Relaxed surfaces of GdAl23Si6O48 (Pm)

Miller indices refer to the conventional cell with roughly a = 11.9 Å, b = 8.6 Å, c = 9.1 Å, beta = 125.6°. A slab's termination, or an adsorbate's site, needn't be the most stable one. Unless it was free, the lattice is the bulk crystal's, which may come from another functional.

A (001) slab (46 Al, 2 Gd, 96 O and 12 Si atoms, net moment 14 μB), relaxed in r2SCAN with the first 54 atoms held:
156
Lattice="8.6605 0 0 0 11.9036 0 0 0 29.3052" pbc="T T F"
O 0 3.786 12.189
O 2.913 3.872 12.27
O 5.747 3.872 12.27
O 1.469 9.946 12.305
O 4.33 9.888 12.345
O 7.192 9.946 12.305
Al 2.965 5.791 13.022
Al 5.696 5.791 13.022
Al 1.454 11.804 13.044
Al 7.206 11.804 13.044
Al 4.33 11.782 13.063
Gd 0 5.927 13.287
O 4.33 1.715 13.442
O 1.457 1.724 13.457
O 7.204 1.724 13.457
O 2.866 7.699 13.504
O 5.794 7.699 13.504
Al 0 2.663 13.569
Al 2.901 2.692 13.632
Al 5.76 2.692 13.632
O 0 8.038 13.632
Al 4.33 8.65 13.66
Al 1.514 8.813 13.675
Al 7.146 8.813 13.675
O 0 11.391 14.136
O 1.743 5.277 14.237
O 4.33 5.348 14.166
O 6.917 5.277 14.237
O 2.89 11.407 14.158
O 5.771 11.407 14.158
O 0 3.614 15.069
O 4.33 9.59 15.149
O 2.94 3.46 15.23
O 5.721 3.46 15.23
O 1.487 9.64 15.203
O 7.174 9.64 15.203
Si 1.524 4.552 15.743
Si 4.33 4.564 15.737
Si 7.137 4.552 15.743
Si 2.895 10.644 15.718
Si 5.765 10.644 15.718
Si 0 10.69 15.725
O 0 5.677 16.172
O 2.919 5.608 16.316
O 5.741 5.608 16.316
O 1.436 11.73 16.26
O 4.33 11.692 16.275
O 7.224 11.73 16.26
O 2.909 9.84 17.246
O 5.752 9.84 17.246
O 1.424 3.822 17.271
O 4.33 3.838 17.311
O 7.237 3.822 17.271
O 0 9.891 17.255
O 1.445 4.98 7.695
O 4.33 4.963 7.672
O 7.215 4.98 7.695
O 0 10.755 7.699
O 2.886 10.753 7.711
O 5.775 10.753 7.711
Si 0 5.21 8.468
Si 2.896 5.188 8.463
Si 5.765 5.188 8.463
Si 1.439 11.013 8.473
Si 4.33 11.032 8.466
Si 7.222 11.013 8.473
O 4.33 0.645 9.04
O 1.442 0.619 9.064
O 7.218 0.619 9.064
O 0 6.708 9.109
O 2.906 6.683 9.103
O 5.755 6.683 9.103
O 2.91 4.234 9.778
O 5.75 4.234 9.778
O 0 4.266 9.785
O 1.429 10.121 9.832
O 7.231 10.121 9.832
O 4.33 10.167 9.844
Al 0 1.276 10.266
Al 2.89 1.264 10.259
Al 5.77 1.264 10.259
Al 1.464 7.255 10.329
Al 4.33 7.265 10.328
Al 7.196 7.255 10.329
O 4.33 2.234 10.732
O 1.458 2.253 10.708
O 7.202 2.253 10.708
O 2.894 8.23 10.849
O 5.766 8.23 10.849
O 0 8.17 10.937
Al 1.459 4.019 11.023
Al 4.33 3.986 11.03
Al 7.201 4.019 11.023
Al 0 9.975 11.1
Al 2.896 10.003 11.087
Al 5.764 10.003 11.088
O 0 0.009 11.627
O 1.592 5.892 11.552
O 7.068 5.892 11.552
O 2.898 11.899 11.62
O 5.763 11.899 11.62
O 4.33 5.953 11.671
Al 0 6.698 17.61
Al 4.33 0.811 17.669
O 2.821 1.639 17.846
O 5.84 1.639 17.846
O 1.511 7.559 17.832
O 7.149 7.559 17.832
Al 1.465 0.561 17.856
Al 7.195 0.561 17.856
Al 2.888 6.458 17.878
Al 5.773 6.458 17.878
O 0 1.474 18.025
O 4.33 7.427 17.958
Al 4.33 9.213 18.244
Al 0 3.247 18.316
Al 1.459 9.425 18.338
Al 7.202 9.425 18.338
Al 2.856 3.407 18.367
Al 5.804 3.407 18.367
O 2.923 5.262 19.247
O 5.737 5.262 19.247
O 1.5 11.26 19.178
O 7.16 11.26 19.178
O 4.33 11.801 19.184
O 0 5.914 19.251
O 4.33 2.88 19.645
O 1.367 3.273 19.554
O 7.294 3.273 19.554
O 0 8.993 19.553
O 2.987 9.224 19.562
O 5.673 9.224 19.562
Al 0 7.423 20.346
Al 2.882 10.993 20.422
Al 5.779 10.993 20.422
Al 4.33 1.159 20.642
Al 1.501 5.151 20.555
Al 7.16 5.151 20.555
Al 4.33 4.348 20.673
O 2.605 1.144 21.025
O 6.055 1.144 21.025
O 1.589 7.058 21.031
O 7.071 7.058 21.031
Gd 0 11.16 21.094
Al 1.55 2.563 21.181
Al 7.11 2.563 21.181
Al 2.745 8.443 21.214
Al 5.916 8.443 21.214
O 0 4.645 21.406
O 4.33 11.214 21.417
O 2.724 4.078 21.516
O 5.936 4.078 21.516
O 0 1.75 21.587
O 1.828 9.997 21.6
O 6.833 9.997 21.6
O 4.33 7.993 21.717

A (20-1) slab (46 Al, 2 Gd, 96 O and 12 Si atoms, net moment 14 μB), relaxed in r2SCAN with the first 60 atoms held:
156
Lattice="8.6605 0 0 0 14.8144 0 0 0 27.5647" pbc="T T F"
Al 2.965 10.191 11.713
Al 5.696 10.191 11.713
Al 4.33 2.747 11.756
Al 1.454 2.768 11.776
Al 7.206 2.768 11.776
O 2.891 4.092 11.838
O 5.769 4.092 11.838
O 2.919 6.894 11.82
O 5.741 6.894 11.82
O 1.622 11.564 11.795
O 7.039 11.564 11.795
O 0 4.129 11.85
O 0 7.043 11.877
Gd 0 9.94 11.872
O 4.33 11.478 11.851
O 4.33 14.354 11.948
O 1.436 14.372 11.985
O 7.224 14.372 11.985
Al 2.893 5.526 12.92
Al 5.767 5.526 12.92
Al 0 5.595 12.926
Al 1.467 12.909 12.952
Al 4.33 12.906 12.959
Al 7.193 12.909 12.952
O 1.457 2.517 13.628
O 4.33 2.531 13.619
O 7.204 2.517 13.628
O 2.866 9.879 13.656
O 5.794 9.879 13.656
O 1.452 5.54 13.899
O 4.33 5.498 13.899
O 7.208 5.54 13.899
O 0 12.726 13.9
O 2.894 12.814 13.946
O 5.766 12.814 13.946
O 0 9.782 14.005
Al 2.901 2.428 14.608
Al 5.76 2.428 14.608
Al 0 2.487 14.574
Al 4.33 9.807 14.617
Al 1.514 9.807 14.781
Al 7.146 9.807 14.781
O 2.94 0.903 15.514
O 5.721 0.903 15.514
O 0 3.961 15.572
O 0 1.077 15.653
O 2.913 3.888 15.665
O 5.747 3.888 15.665
O 1.487 8.357 15.739
O 4.33 8.406 15.685
O 7.174 8.357 15.739
O 4.33 11.226 15.735
Al 1.457 5.232 15.792
Al 4.33 5.223 15.757
Al 7.203 5.232 15.792
O 1.469 11.271 15.789
O 7.192 11.271 15.789
Al 0 12.563 15.812
Al 2.897 12.575 15.814
Al 5.763 12.575 15.814
O 1.457 9.429 7.711
O 7.204 9.429 7.711
O 4.33 9.521 7.689
O 2.883 2.048 7.8
O 5.778 2.048 7.8
O 0 2.052 7.807
Al 0 9.422 8.505
Al 2.904 9.365 8.528
Al 5.757 9.365 8.528
Al 1.442 1.927 8.626
Al 4.33 1.929 8.612
Al 7.218 1.927 8.626
O 2.937 7.85 9.608
O 5.723 7.85 9.608
O 0 10.946 9.611
O 2.909 10.848 9.739
O 5.751 10.848 9.739
O 1.44 0.518 9.802
O 4.33 0.524 9.786
O 7.221 0.518 9.802
O 1.444 3.397 9.833
O 4.33 3.369 9.834
O 7.217 3.397 9.833
O 0 8.035 9.771
Al 0 4.61 10.048
Al 2.893 4.608 10.037
Al 5.768 4.608 10.037
O 1.429 5.799 10.03
O 4.33 5.759 10.016
O 7.232 5.799 10.03
Al 1.455 12.085 10.019
Al 4.33 12.07 10.006
Al 7.206 12.085 10.019
O 2.897 13.252 10.083
O 5.763 13.252 10.083
O 0 13.249 10.178
Si 1.525 7.429 10.655
Si 4.33 7.433 10.67
Si 7.136 7.429 10.655
Si 0 0.07 10.839
Si 2.888 0.068 10.793
Si 5.773 0.068 10.793
O 1.748 8.948 11.375
O 6.912 8.948 11.375
O 4.33 9.038 11.407
O 2.887 1.649 11.501
O 5.774 1.649 11.501
O 0 1.673 11.511
O 2.905 6.32 16.109
O 5.756 6.32 16.109
O 4.33 13.646 16.069
O 1.422 13.694 16.074
O 7.238 13.694 16.074
O 0 6.327 16.159
Si 1.471 0.488 16.731
Si 4.33 0.452 16.691
Si 7.19 0.488 16.731
Si 2.895 7.885 16.837
Si 5.765 7.885 16.837
Si 0 7.879 16.876
O 4.33 2.123 17.32
O 1.628 2.085 17.424
O 7.033 2.085 17.424
Al 2.946 3.318 17.404
Al 5.714 3.318 17.404
O 2.886 9.539 17.525
O 5.774 9.539 17.525
O 0 9.553 17.504
Al 4.33 10.71 17.534
Al 1.451 10.733 17.572
Al 7.209 10.733 17.572
O 1.653 4.597 17.707
O 7.007 4.597 17.707
O 2.917 14.809 17.737
O 5.744 14.809 17.737
O 0 0.106 17.803
O 4.33 4.52 17.787
O 2.897 11.939 17.794
O 5.764 11.939 17.794
O 0 11.951 17.797
O 1.423 7.436 17.912
O 4.33 7.424 17.862
O 7.237 7.436 17.912
Gd 0 3.225 18.398
Al 1.498 5.949 18.929
Al 7.163 5.949 18.929
Al 2.9 13.441 18.947
Al 5.76 13.441 18.947
Al 0 13.466 18.939
Al 4.33 5.972 19.014
O 0 5.365 19.563
O 4.33 13.345 19.801
O 1.446 13.394 19.766
O 7.215 13.394 19.766
O 2.879 5.92 19.865
O 5.781 5.92 19.865
